Relaxed structures: P63/mmc Mg(0001) on P212121 BaSiO3(001)

6 cells of Mg(0001) on 2 of BaSiO3(001), with [1-100] along [010]; the film is strained by +2.5% and −3.0% in the plane and +0.2% along its normal. The learned potential PET-MAD placed the film on the substrate, for up to three pairs of terminations. DFT then relaxed up to 6 Å on each side of the interface, with the rest of the substrate held and the rest of the film rigid, and the same atoms of each slab alone.

The interface (Ba12Mg30O36Si12), relaxed in r2SCAN+rVV10:
90
Lattice="0 5.5765 0 -9.1388 0 0 0 0 43.2" pbc="T T F"
O -5.666 2.272 6.643
O -1.097 2.272 6.643
Ba -7.881 3.793 6.934
Ba -3.311 3.793 6.934
O -5.672 5.154 7.43
O -1.102 5.154 7.43
Si -5.368 1.128 7.7
Si -0.798 1.128 7.7
O -8.299 1.173 8.081
O -3.729 1.173 8.081
O -6.013 1.515 9.21
O -1.443 1.515 9.21
Si -7.636 1.656 9.528
Si -3.067 1.656 9.528
O -7.934 3.227 9.718
O -3.364 3.227 9.718
Ba -5.594 4.535 10.384
Ba -1.025 4.535 10.384
O -7.98 0.664 10.733
O -3.41 0.664 10.733
O -5.727 3.43 12.767
O -1.158 3.43 12.767
Ba -8.085 1.756 13.09
Ba -3.515 1.756 13.09
O -5.74 0.448 13.678
O -1.171 0.448 13.678
Si -6.04 4.471 13.941
Si -1.471 4.471 13.941
O -7.663 4.358 14.31
O -3.093 4.358 14.31
O -5.378 4.007 15.399
O -0.809 4.007 15.399
Si -8.325 3.893 15.768
Si -3.756 3.893 15.768
O -8.025 2.341 16.031
O -3.456 2.341 16.031
Ba -5.8 1.032 16.619
Ba -1.231 1.032 16.619
O -8.012 4.935 16.942
O -3.443 4.935 16.942
O -1.073 2.088 18.977
O -5.638 2.064 19.055
Ba -3.331 3.749 19.287
Ba -7.865 3.757 19.277
O -5.656 5.032 19.889
O -1.095 5.076 19.912
Si -5.349 0.992 20.206
Si -0.769 1.05 20.153
O -8.289 1.124 20.534
O -3.732 1.05 20.607
O -1.428 1.559 21.596
O -6.027 1.391 21.686
Si -7.646 1.66 21.979
Si -3.043 1.657 21.993
O -7.85 3.249 22.056
O -3.385 3.22 22.088
Ba -0.996 4.393 22.691
Ba -5.549 4.463 22.887
O -8.108 0.735 23.203
O -3.269 0.686 23.248
Mg -8.544 1.058 25.133
Mg -2.807 0.982 25.186
Mg -1.123 3.484 26.211
Mg -5.689 1.121 26.341
Mg -7.252 3.88 26.309
Mg -4.125 3.858 26.346
Mg -1.109 0.135 28.411
Mg -7.22 0.108 28.817
Mg -4.137 0.114 28.815
Mg -8.719 2.886 28.822
Mg -2.638 2.885 28.835
Mg -5.684 2.926 28.87
Mg -8.726 1.105 31.382
Mg -5.68 1.105 31.382
Mg -2.633 1.105 31.382
Mg -7.203 3.893 31.382
Mg -4.157 3.893 31.382
Mg -1.11 3.893 31.382
Mg -7.202 0.111 33.98
Mg -4.155 0.111 33.98
Mg -1.109 0.111 33.98
Mg -8.725 2.899 33.98
Mg -5.679 2.899 33.98
Mg -2.632 2.899 33.98
Mg -8.724 1.105 36.598
Mg -5.678 1.105 36.598
Mg -2.632 1.105 36.598
Mg -7.201 3.894 36.598
Mg -4.155 3.894 36.598
Mg -1.109 3.894 36.598

The strained slab of P63/mmc Mg(0001) alone (Mg30), relaxed in r2SCAN+rVV10:
30
Lattice="0 5.5765 0 -9.1388 0 0 0 0 24" pbc="T T F"
Mg -8.715 1.074 6.863
Mg -5.669 1.076 6.866
Mg -2.622 1.076 6.867
Mg -7.193 3.864 6.866
Mg -4.146 3.864 6.866
Mg -1.1 3.863 6.864
Mg -7.193 0.079 9.442
Mg -4.147 0.08 9.442
Mg -1.1 0.079 9.441
Mg -8.717 2.865 9.441
Mg -5.67 2.868 9.442
Mg -2.624 2.869 9.442
Mg -8.716 1.087 11.998
Mg -5.669 1.087 11.998
Mg -2.623 1.087 11.998
Mg -7.193 3.875 11.998
Mg -4.146 3.875 11.998
Mg -1.1 3.875 11.998
Mg -7.191 0.093 14.596
Mg -4.145 0.093 14.596
Mg -1.099 0.093 14.596
Mg -8.714 2.881 14.596
Mg -5.668 2.881 14.596
Mg -2.622 2.881 14.596
Mg -8.714 1.087 17.215
Mg -5.668 1.087 17.215
Mg -2.621 1.087 17.215
Mg -7.191 3.875 17.215
Mg -4.145 3.875 17.215
Mg -1.098 3.875 17.215
